Relaxed structures from a DFT study of SiMe3Cl adsorbed on AlN(0001), with NH2 on three in four of the top Al atoms and NH3 on the rest

They can include metastable forms and reference structures, such as a clean host or a free molecule. Learned potentials proposed many of the starting structures, and made any amorphous part.

A slab (Al48C3ClH45N60Si), relaxed in r2SCAN+rVV10 with the first 57 atoms held:
158
Lattice="10.7517 0 0 -5.3759 9.3113 0 0 0 33" pbc="T T F"
H 1.787 0.009 5
H -0.886 1.552 5
H 1.786 3.095 5
H 7.163 3.113 5
H 4.49 4.656 5
H 1.787 6.216 5
H 7.163 6.199 5
H -0.885 7.759 5
H 1.787 9.303 5
N 7.169 0.002 6.022
N 4.48 1.552 6.023
N 9.854 1.552 6.022
N 1.793 3.106 6.022
N 7.169 3.103 6.022
N -0.896 4.656 6.023
N 4.478 4.656 6.022
N -3.583 6.209 6.023
N 1.793 6.206 6.022
N -0.897 7.76 6.023
N 4.48 7.759 6.023
N -3.583 9.31 6.023
Al 3.621 0.063 6.587
Al 0.896 1.552 6.617
Al 6.199 1.552 6.587
Al 3.62 3.041 6.587
Al -1.755 3.167 6.587
Al 0.823 4.656 6.587
Al 6.272 4.656 6.617
Al -1.755 6.144 6.587
Al 3.62 6.271 6.587
Al 0.896 7.76 6.617
Al 6.199 7.759 6.587
Al 3.621 9.248 6.587
N 3.584 0 8.482
N 8.96 0 8.482
N 0.896 1.552 8.482
N 6.272 1.552 8.482
N -1.792 3.104 8.482
N 3.584 3.104 8.482
N 0.896 4.656 8.482
N 6.272 4.656 8.482
N -1.792 6.207 8.482
N 3.584 6.207 8.482
N -4.48 7.759 8.482
N 0.896 7.759 8.482
Al 1.792 0 9.07
Al 7.168 0 9.07
Al -0.896 1.552 9.07
Al 4.48 1.552 9.07
Al 1.792 3.104 9.07
Al 7.168 3.104 9.07
Al -0.896 4.656 9.07
Al 4.48 4.656 9.07
Al -3.584 6.207 9.07
Al 1.792 6.207 9.07
Al -0.896 7.759 9.07
Al 4.48 7.759 9.07
N 1.791 0.007 10.945
N 7.162 6.203 10.946
N -0.89 7.757 10.946
N -0.892 1.549 10.952
N 4.481 1.554 10.957
N 1.787 3.103 10.951
N 7.169 3.108 10.952
N -0.894 4.654 10.958
N 4.484 4.652 10.95
N 1.794 6.212 10.951
N 4.478 7.759 10.958
N 1.788 9.31 10.952
Al 8.954 0.004 11.568
Al 0.895 1.554 11.583
Al 6.278 1.556 11.566
Al 3.576 3.107 11.566
Al 8.96 3.096 11.568
Al 0.903 4.661 11.567
Al 6.271 4.654 11.582
Al -1.798 6.211 11.553
Al 3.586 6.199 11.566
Al -4.474 7.763 11.553
Al 0.898 7.759 11.581
Al -1.793 9.305 11.552
N 3.565 3.099 13.45
N -1.804 6.21 13.428
N -4.47 7.768 13.428
N -1.79 9.299 13.428
N 0.896 1.553 13.461
N 6.274 1.565 13.451
N -1.783 3.095 13.453
N 0.903 4.675 13.451
N 6.27 4.654 13.461
N 3.598 6.193 13.451
N 0.897 7.759 13.459
N 3.572 9.308 13.453
Al 4.473 1.546 13.969
Al -0.897 4.663 13.97
Al 4.489 7.758 13.971
Al 1.801 0.004 14.064
Al 7.153 0.006 14.085
Al 9.859 1.538 14.092
Al 1.77 3.111 14.086
Al 7.179 3.113 14.09
Al 4.485 4.631 14.086
Al 1.811 6.225 14.083
Al 7.158 6.212 14.061
Al -0.898 7.749 14.058
N 7.001 0.048 15.931
N 1.876 0.093 15.927
N 9.89 1.385 15.937
N 4.422 1.476 15.902
N 1.589 3.159 15.922
N 7.296 3.22 15.935
N 4.528 4.439 15.929
N -0.946 4.755 15.901
N 7.036 6.236 15.922
N 1.945 6.373 15.924
N -0.863 7.651 15.924
N 4.58 7.748 15.903
H 1.031 0.568 16.242
H 5.211 0.898 16.217
H 3.52 1.034 16.178
H -1.846 4.364 16.209
H 7.065 5.271 16.25
H -0.884 5.759 16.169
H 5.417 7.187 16.174
H -0.028 8.155 16.223
H 4.689 8.72 16.216
H 4.512 2.43 16.263
H -0.176 4.21 16.295
H 3.711 7.35 16.271
H 7.191 0.907 16.426
H 9.059 1.105 16.433
H 7.955 2.638 16.429
H 1.747 4.022 16.421
H 3.662 4.196 16.389
H 2.569 5.739 16.404
H -2.929 6.675 16.385
H -1.623 8.158 16.366
H -3.54 8.507 16.397
H 1.999 8.567 16.438
H -0.352 2.081 16.466
H 1.873 2.388 16.511
H 6.438 3.316 16.463
H 5.036 5.095 16.508
H 1.112 6.471 16.489
H -1.675 6.544 18.239
H 0.891 8.079 18.385
Cl 1.052 4.747 19.059
C -1.681 6.353 19.314
H -2.178 5.398 19.494
C 0.959 7.911 19.462
H 2.015 7.867 19.736
H -2.271 7.14 19.792
Si 0.061 6.361 19.953
H 0.515 8.777 19.961
C 0.141 6.074 21.789
H -0.348 5.137 22.061
H 1.175 6.029 22.136
H -0.361 6.885 22.323

A slab (Al48C3ClH45N60Si), relaxed in r2SCAN+rVV10 with the first 57 atoms held:
158
Lattice="10.7517 0 0 -5.3759 9.3113 0 0 0 33" pbc="T T F"
H 1.787 0.009 5
H -0.886 1.552 5
H 1.786 3.095 5
H 7.163 3.113 5
H 4.49 4.656 5
H 1.787 6.216 5
H 7.163 6.199 5
H -0.885 7.759 5
H 1.787 9.303 5
N 7.169 0.002 6.022
N 4.48 1.552 6.023
N 9.854 1.552 6.022
N 1.793 3.106 6.022
N 7.169 3.103 6.022
N -0.896 4.656 6.023
N 4.478 4.656 6.022
N -3.583 6.209 6.023
N 1.793 6.206 6.022
N -0.897 7.76 6.023
N 4.48 7.759 6.023
N -3.583 9.31 6.023
Al 3.621 0.063 6.587
Al 0.896 1.552 6.617
Al 6.199 1.552 6.587
Al 3.62 3.041 6.587
Al -1.755 3.167 6.587
Al 0.823 4.656 6.587
Al 6.272 4.656 6.617
Al -1.755 6.144 6.587
Al 3.62 6.271 6.587
Al 0.896 7.76 6.617
Al 6.199 7.759 6.587
Al 3.621 9.248 6.587
N 3.584 0 8.482
N 8.96 0 8.482
N 0.896 1.552 8.482
N 6.272 1.552 8.482
N -1.792 3.104 8.482
N 3.584 3.104 8.482
N 0.896 4.656 8.482
N 6.272 4.656 8.482
N -1.792 6.207 8.482
N 3.584 6.207 8.482
N -4.48 7.759 8.482
N 0.896 7.759 8.482
Al 1.792 0 9.07
Al 7.168 0 9.07
Al -0.896 1.552 9.07
Al 4.48 1.552 9.07
Al 1.792 3.104 9.07
Al 7.168 3.104 9.07
Al -0.896 4.656 9.07
Al 4.48 4.656 9.07
Al -3.584 6.207 9.07
Al 1.792 6.207 9.07
Al -0.896 7.759 9.07
Al 4.48 7.759 9.07
N 1.79 0.008 10.945
N 7.162 6.203 10.946
N -0.89 7.757 10.946
N 7.164 -0.001 10.952
N -0.893 1.549 10.952
N 4.48 1.554 10.957
N 1.786 3.103 10.951
N 7.169 3.108 10.952
N -0.895 4.654 10.958
N 4.483 4.652 10.95
N 1.794 6.213 10.951
N 4.478 7.759 10.958
Al 8.954 0.004 11.568
Al 0.895 1.554 11.583
Al 6.277 1.556 11.567
Al 3.575 3.107 11.566
Al 8.96 3.097 11.568
Al 0.903 4.661 11.567
Al 6.27 4.654 11.582
Al -1.798 6.211 11.553
Al 3.585 6.199 11.566
Al -4.474 7.763 11.553
Al 0.898 7.759 11.581
Al -1.793 9.305 11.552
N -1.805 6.211 13.428
N -4.471 7.769 13.427
N -1.791 9.3 13.427
N 0.896 1.554 13.462
N 6.274 1.565 13.451
N -1.783 3.096 13.453
N 3.564 3.1 13.45
N 0.902 4.676 13.452
N 6.269 4.654 13.461
N 3.598 6.194 13.451
N 0.896 7.76 13.459
N 3.572 9.309 13.453
Al 4.473 1.546 13.969
Al -0.898 4.664 13.971
Al 4.489 7.759 13.971
Al 1.8 0.005 14.064
Al 7.153 0.006 14.086
Al 9.859 1.539 14.092
Al 1.769 3.112 14.087
Al 7.178 3.114 14.09
Al 4.485 4.632 14.086
Al 1.81 6.226 14.084
Al 7.157 6.213 14.06
Al -0.898 7.75 14.057
N 1.875 0.094 15.927
N 7 0.051 15.932
N 9.89 1.387 15.937
N 4.42 1.477 15.902
N 1.589 3.161 15.924
N 7.294 3.222 15.935
N 4.529 4.441 15.929
N -0.949 4.756 15.902
N 7.035 6.238 15.921
N 1.944 6.374 15.925
N -0.865 7.654 15.924
N 4.578 7.749 15.903
H 1.029 0.569 16.241
H 5.21 0.901 16.218
H 3.518 1.035 16.178
H -1.85 4.366 16.209
H 7.065 5.274 16.25
H -0.886 5.76 16.172
H 5.416 7.19 16.174
H -0.028 8.158 16.219
H 4.686 8.722 16.215
H 4.51 2.433 16.262
H -0.18 4.211 16.298
H 3.709 7.35 16.269
H 7.189 0.911 16.424
H 9.058 1.109 16.434
H 7.952 2.64 16.431
H 1.747 4.024 16.423
H 3.662 4.199 16.39
H 2.566 5.74 16.406
H -2.928 6.678 16.381
H -1.622 8.164 16.365
H -3.541 8.508 16.397
H 1.998 8.572 16.442
H -0.35 2.083 16.464
H 1.875 2.389 16.511
H 6.436 3.319 16.462
H 5.036 5.097 16.506
H 1.112 6.478 16.49
H -1.749 6.577 18.254
H 0.815 8.132 18.386
Cl 0.973 4.804 19.077
C -1.754 6.418 19.334
H -2.26 5.474 19.543
C 0.891 7.97 19.463
H 1.949 7.922 19.728
H -2.333 7.226 19.789
Si -0.01 6.425 19.967
H 0.454 8.84 19.961
C 0.074 6.149 21.804
H -0.412 5.214 22.084
H 1.109 6.109 22.15
H -0.428 6.964 22.333

A slab (Al48C3ClH45N60Si), relaxed in r2SCAN+rVV10 with the first 57 atoms held:
158
Lattice="10.7517 0 0 -5.3759 9.3113 0 0 0 33" pbc="T T F"
H 1.787 0.009 5
H -0.886 1.552 5
H 1.786 3.095 5
H 7.163 3.113 5
H 4.49 4.656 5
H 1.787 6.216 5
H 7.163 6.199 5
H -0.885 7.759 5
H 1.787 9.303 5
N 7.169 0.002 6.022
N 4.48 1.552 6.023
N 9.854 1.552 6.022
N 1.793 3.106 6.022
N 7.169 3.103 6.022
N -0.896 4.656 6.023
N 4.478 4.656 6.022
N -3.583 6.209 6.023
N 1.793 6.206 6.022
N -0.897 7.76 6.023
N 4.48 7.759 6.023
N -3.583 9.31 6.023
Al 3.621 0.063 6.587
Al 0.896 1.552 6.617
Al 6.199 1.552 6.587
Al 3.62 3.041 6.587
Al -1.755 3.167 6.587
Al 0.823 4.656 6.587
Al 6.272 4.656 6.617
Al -1.755 6.144 6.587
Al 3.62 6.271 6.587
Al 0.896 7.76 6.617
Al 6.199 7.759 6.587
Al 3.621 9.248 6.587
N 3.584 0 8.482
N 8.96 0 8.482
N 0.896 1.552 8.482
N 6.272 1.552 8.482
N -1.792 3.104 8.482
N 3.584 3.104 8.482
N 0.896 4.656 8.482
N 6.272 4.656 8.482
N -1.792 6.207 8.482
N 3.584 6.207 8.482
N -4.48 7.759 8.482
N 0.896 7.759 8.482
Al 1.792 0 9.07
Al 7.168 0 9.07
Al -0.896 1.552 9.07
Al 4.48 1.552 9.07
Al 1.792 3.104 9.07
Al 7.168 3.104 9.07
Al -0.896 4.656 9.07
Al 4.48 4.656 9.07
Al -3.584 6.207 9.07
Al 1.792 6.207 9.07
Al -0.896 7.759 9.07
Al 4.48 7.759 9.07
N 1.791 0.007 10.946
N 7.163 6.203 10.946
N -0.889 7.757 10.945
N -0.893 1.549 10.951
N 4.481 1.554 10.957
N 1.787 3.103 10.951
N 7.169 3.108 10.951
N -0.894 4.654 10.958
N 4.483 4.651 10.951
N 1.794 6.212 10.951
N 4.478 7.759 10.958
N 1.787 9.31 10.952
Al 8.953 0.004 11.566
Al 0.895 1.554 11.582
Al 6.278 1.556 11.567
Al 3.576 3.107 11.567
Al 8.96 3.097 11.567
Al 0.903 4.661 11.567
Al 6.271 4.654 11.582
Al -1.797 6.211 11.553
Al 3.585 6.198 11.567
Al -4.474 7.762 11.551
Al 0.898 7.759 11.583
Al -1.791 9.304 11.552
N -1.804 6.212 13.429
N -4.471 7.767 13.426
N -1.787 9.299 13.426
N 0.895 1.553 13.461
N 6.275 1.565 13.45
N -1.783 3.096 13.452
N 3.565 3.099 13.453
N 0.902 4.674 13.452
N 6.27 4.655 13.461
N 3.597 6.192 13.452
N 0.898 7.757 13.462
N 3.572 9.309 13.451
Al 4.476 1.544 13.97
Al -0.899 4.664 13.971
Al 4.487 7.758 13.965
Al 1.804 0.004 14.056
Al 7.154 0.005 14.089
Al 9.856 1.538 14.092
Al 1.769 3.11 14.085
Al 7.179 3.114 14.09
Al 4.486 4.632 14.085
Al 1.809 6.223 14.088
Al 7.16 6.213 14.061
Al -0.896 7.75 14.065
N 1.87 0.098 15.919
N 7 0.052 15.93
N 9.901 1.394 15.935
N 4.431 1.469 15.902
N 1.585 3.165 15.928
N 7.308 3.22 15.933
N 4.539 4.442 15.929
N -0.938 4.748 15.903
N 7.048 6.236 15.926
N 1.945 6.354 15.928
N -0.858 7.641 15.927
N 4.584 7.745 15.893
H 1 0.554 16.197
H 5.226 0.888 16.207
H 3.532 1.029 16.183
H -1.835 4.352 16.212
H 7.068 5.266 16.242
H -0.871 5.751 16.178
H 5.421 7.184 16.156
H -0.03 8.143 16.246
H 4.694 8.713 16.217
H 4.526 2.421 16.266
H -0.16 4.193 16.271
H 3.72 7.354 16.277
H 7.211 0.906 16.424
H 7.971 2.624 16.408
H 1.792 4.038 16.393
H 3.679 4.197 16.4
H 2.601 5.761 16.414
H -2.898 6.652 16.38
H -1.622 8.117 16.394
H -3.539 8.51 16.385
H 9.106 1.085 16.474
H -0.325 2.086 16.454
H 1.903 2.397 16.505
H 6.455 3.297 16.472
H 5.056 5.091 16.507
H 1.133 6.497 16.513
H 1.978 8.573 16.454
H 1.069 0.889 18.338
H 6.147 7.136 18.348
Cl 3.335 8.93 19.025
C 0.839 0.944 19.403
C 5.974 7.182 19.426
H 0.313 1.881 19.596
H 5.337 6.338 19.701
H 1.788 0.969 19.947
H -3.812 7.048 19.921
Si 5.209 8.792 19.948
C 4.892 8.828 21.781
H 9.776 0.445 22.077
H 4.255 7.996 22.086
H -4.919 8.753 22.331

A slab (Al48C3ClH45N60Si), relaxed in r2SCAN+rVV10 with the first 57 atoms held:
158
Lattice="10.7517 0 0 -5.3759 9.3113 0 0 0 33" pbc="T T F"
H 1.787 0.009 5
H -0.886 1.552 5
H 1.786 3.095 5
H 7.163 3.113 5
H 4.49 4.656 5
H 1.787 6.216 5
H 7.163 6.199 5
H -0.885 7.759 5
H 1.787 9.303 5
N 7.169 0.002 6.022
N 4.48 1.552 6.023
N 9.854 1.552 6.022
N 1.793 3.106 6.022
N 7.169 3.103 6.022
N -0.896 4.656 6.023
N 4.478 4.656 6.022
N -3.583 6.209 6.023
N 1.793 6.206 6.022
N -0.897 7.76 6.023
N 4.48 7.759 6.023
N -3.583 9.31 6.023
Al 3.621 0.063 6.587
Al 0.896 1.552 6.617
Al 6.199 1.552 6.587
Al 3.62 3.041 6.587
Al -1.755 3.167 6.587
Al 0.823 4.656 6.587
Al 6.272 4.656 6.617
Al -1.755 6.144 6.587
Al 3.62 6.271 6.587
Al 0.896 7.76 6.617
Al 6.199 7.759 6.587
Al 3.621 9.248 6.587
N 3.584 0 8.482
N 8.96 0 8.482
N 0.896 1.552 8.482
N 6.272 1.552 8.482
N -1.792 3.104 8.482
N 3.584 3.104 8.482
N 0.896 4.656 8.482
N 6.272 4.656 8.482
N -1.792 6.207 8.482
N 3.584 6.207 8.482
N -4.48 7.759 8.482
N 0.896 7.759 8.482
Al 1.792 0 9.07
Al 7.168 0 9.07
Al -0.896 1.552 9.07
Al 4.48 1.552 9.07
Al 1.792 3.104 9.07
Al 7.168 3.104 9.07
Al -0.896 4.656 9.07
Al 4.48 4.656 9.07
Al -3.584 6.207 9.07
Al 1.792 6.207 9.07
Al -0.896 7.759 9.07
Al 4.48 7.759 9.07
N 1.791 0.007 10.946
N 7.163 6.203 10.946
N -0.889 7.757 10.946
N -0.893 1.549 10.952
N 4.481 1.554 10.958
N 1.787 3.103 10.951
N 7.169 3.108 10.951
N -0.894 4.654 10.958
N 4.484 4.651 10.951
N 1.794 6.213 10.95
N 4.478 7.758 10.957
N 1.788 9.31 10.952
Al 8.954 0.002 11.566
Al 0.896 1.553 11.581
Al 6.279 1.556 11.567
Al 3.576 3.107 11.566
Al 8.96 3.097 11.567
Al 0.903 4.662 11.566
Al 6.272 4.654 11.582
Al -1.797 6.212 11.553
Al 3.586 6.199 11.566
Al -4.473 7.762 11.553
Al 0.898 7.759 11.583
Al -1.792 9.304 11.553
N 0.902 4.675 13.45
N -1.803 6.213 13.428
N -4.47 7.768 13.428
N -1.788 9.3 13.429
N 0.896 1.553 13.46
N 6.276 1.564 13.452
N -1.782 3.096 13.452
N 3.564 3.099 13.45
N 6.273 4.655 13.461
N 3.598 6.192 13.45
N 0.898 7.758 13.463
N 3.572 9.305 13.45
Al 4.475 1.547 13.969
Al -0.898 4.666 13.969
Al 4.489 7.755 13.971
Al 1.802 0.004 14.061
Al 7.155 0.004 14.089
Al 9.858 1.535 14.083
Al 1.768 3.112 14.081
Al 7.18 3.114 14.091
Al 4.487 4.631 14.084
Al 1.811 6.224 14.088
Al 7.161 6.213 14.064
Al -0.896 7.75 14.065
N 1.87 0.094 15.926
N 7.007 0.055 15.934
N 9.899 1.377 15.928
N 4.427 1.47 15.901
N 1.575 3.148 15.925
N 7.305 3.217 15.935
N 4.55 4.444 15.92
N -0.924 4.755 15.901
N 7.052 6.232 15.926
N 1.95 6.357 15.929
N -0.853 7.643 15.927
N 4.578 7.74 15.903
H 1.003 0.54 16.228
H 5.218 0.89 16.21
H 3.528 1.022 16.173
H -1.814 4.355 16.223
H 7.079 5.263 16.241
H -0.863 5.76 16.173
H 5.415 7.184 16.178
H -0.024 8.143 16.243
H 4.679 8.711 16.22
H 4.515 2.421 16.271
H -0.135 4.208 16.26
H 3.709 7.335 16.265
H 7.189 0.918 16.424
H 9.065 1.116 16.431
H -0.337 2.085 16.434
H 7.971 2.639 16.427
H 1.842 3.985 16.424
H 3.716 4.201 16.434
H 2.581 5.732 16.411
H -2.907 6.658 16.392
H -1.615 8.111 16.402
H -3.527 8.502 16.386
H 1.892 2.349 16.459
H 6.452 3.309 16.472
H 5.091 5.082 16.488
H 1.128 6.485 16.503
H 1.98 8.577 16.463
H 2.506 1.074 18.304
H 0.101 2.986 18.337
Cl 2.985 4.418 19.095
C 2.688 1.246 19.368
C 0.161 3.007 19.427
H 3.766 1.234 19.538
H -0.445 2.184 19.816
H -0.273 3.946 19.774
H 2.253 0.402 19.912
Si 1.93 2.833 19.965
C 2.121 3.027 21.805
H 3.17 2.966 22.099
H 1.73 3.988 22.142
H 1.578 2.236 22.329
